Relaxed surfaces of Pd2TeSNa4Se2 (Cm)

Miller indices refer to the conventional cell with roughly a = 10.8 Å, b = 3.7 Å, c = 11.3 Å, beta = 90.3°. A slab's termination, or an adsorbate's site, needn't be the most stable one. Unless it was free, the lattice is the bulk crystal's, which may come from another functional.

A (001) slab (4 Na, 2 Pd, 1 S, 2 Se and 1 Te atoms), relaxed in r2SCAN+rVV10 with the first 4 atoms held:
10
Lattice="3.7237 0 0 -1.8619 5.4466 0 0 0 23.2082" pbc="T T F"
S 0 4.964 10.101
Na 0 1.782 10.528
Na 0 4.75 12.826
Se 1.862 2.433 12.914
Te 0 3.103 7.292
Na 1.862 0.666 7.537
Pd 1.862 4.011 8.876
Pd 0 1.433 14.253
Se 1.862 0.533 15.642
Na 1.862 3.612 15.645

A (010) slab (24 Na, 12 Pd, 6 S, 12 Se and 6 Te atoms), relaxed in r2SCAN+rVV10 with the first 20 atoms held:
60
Lattice="10.8932 0 0 -0.0817 11.0906 0 0 0 24.1293" pbc="T T F"
Pd 9.455 0.081 11.134
S 4.964 1.281 11.134
Na 1.782 1.708 11.134
Na 4.75 4.006 11.134
Se 7.879 4.094 11.134
Pd 1.434 5.414 11.134
Se 5.905 6.74 11.134
Na 8.962 6.978 11.134
Te 2.875 9.681 11.134
Na 5.906 9.713 11.134
Pd 4.008 0.081 12.996
S 10.41 1.281 12.996
Na 7.228 1.708 12.996
Na 10.196 4.006 12.996
Se 2.433 4.094 12.996
Pd 6.881 5.414 12.996
Se 0.458 6.74 12.996
Na 3.516 6.978 12.996
Na 0.459 9.713 12.996
Te 8.321 9.681 12.996
Te 2.887 10.612 6.915
Na 4.753 4.298 7.183
S 4.648 1.255 7.258
Na 5.776 9.656 7.34
Na 8.843 6.777 7.427
Na 1.358 2.182 7.463
Se 7.967 3.917 7.453
Se 5.925 6.856 7.532
Pd 8.825 1.65 8.02
Pd 1.407 5.438 8.136
Te 8.384 10.251 8.838
Na 0.53 9.912 9.099
Na 3.581 7.027 9.238
Pd 3.903 0.208 9.296
Na 6.6 2.112 9.35
Se 2.661 3.873 9.339
Pd 6.901 5.374 9.281
Na 10.138 4.168 9.429
Se 0.239 7.091 9.361
S 10.503 1.438 9.518
S 5.057 1.438 14.611
Na 4.691 4.168 14.701
Pd 9.349 0.208 14.833
Na 1.153 2.112 14.78
Se 8.107 3.873 14.791
Pd 1.454 5.374 14.848
Se 5.685 7.091 14.769
Na 9.027 7.027 14.891
Na 5.977 9.912 15.03
Te 2.938 10.251 15.292
Pd 6.853 5.438 15.993
Pd 3.379 1.65 16.11
Se 0.478 6.856 16.597
Na 6.804 2.182 16.666
Se 2.521 3.917 16.676
Na 3.396 6.777 16.703
Na 0.329 9.656 16.79
S 10.095 1.255 16.871
Na 10.2 4.298 16.946
Te 8.333 10.612 17.214

A (201) slab (12 Na, 6 Pd, 3 S, 6 Se and 3 Te atoms), relaxed in r2SCAN+rVV10 with the first 12 atoms held:
30
Lattice="3.7237 0 0 -1.8619 12.3921 0 0 0 29.222" pbc="T T F"
Na 0 8.496 12.063
Na 1.862 5.285 12.285
Te 0 2.581 12.916
Na 1.862 11.658 13.256
Se 0 6.564 14.316
Pd 1.862 1.716 14.523
Pd 1.862 8.186 14.598
Se 0 9.813 14.903
Na 0 3.904 15.644
S 0 1.068 15.913
Na 1.862 10.926 16.937
Na 0 7.715 17.159
Te 0 12.307 7.836
Na 0 2.584 7.939
Na 0 9.266 8.803
Se 1.862 4.133 9.479
Pd 1.862 11.713 9.566
Pd 0 5.756 9.682
Se 1.862 7.38 10.005
Na 1.862 1.447 10.764
S 0 11.086 11.005
Te 1.862 4.969 17.87
Na 1.862 1.714 18.005
Se 1.862 8.989 19.206
Pd 0 10.609 19.489
Pd 0 4.243 19.552
Se 1.862 12.257 19.69
Na 1.862 6.488 20.586
S 1.862 3.8 21.017
Na 1.862 1.174 21.368

A (20-1) slab (12 Na, 6 Pd, 3 S, 6 Se and 3 Te atoms), relaxed in r2SCAN+rVV10 with the first 12 atoms held:
30
Lattice="3.7237 0 0 1.8619 12.32 0 0 0 29.3023" pbc="T T F"
Na 1.862 10.006 12.086
Na 1.862 1.004 12.313
Se 1.862 3.681 13.607
Na 1.862 6.646 13.758
Te 1.862 12.302 14.502
Pd 3.724 10.502 14.799
Pd 3.724 4.45 15.063
S 1.862 9.005 15.137
Na 1.862 2.135 16.256
Se 1.862 5.203 16.537
Na 3.724 7.634 16.989
Na 1.862 10.952 17.216
Na 3.724 3.735 7.632
Se 3.724 6.351 8.469
Na 3.724 9.082 9.015
Te 1.862 2.286 9.459
Pd 3.724 0.51 9.832
Pd 1.862 6.85 10.033
S 3.724 11.373 10.304
Na 3.724 4.494 11.372
Se 3.724 7.496 11.571
Se 3.724 1.369 18.397
Na 3.724 4.252 18.536
Te 3.724 10.018 19.596
S 3.724 6.692 19.745
Pd 1.862 8.214 19.708
Pd 1.862 2.173 19.854
Na 1.862 12.219 20.906
Na 1.862 5.257 21.218
Se 3.724 2.836 21.363
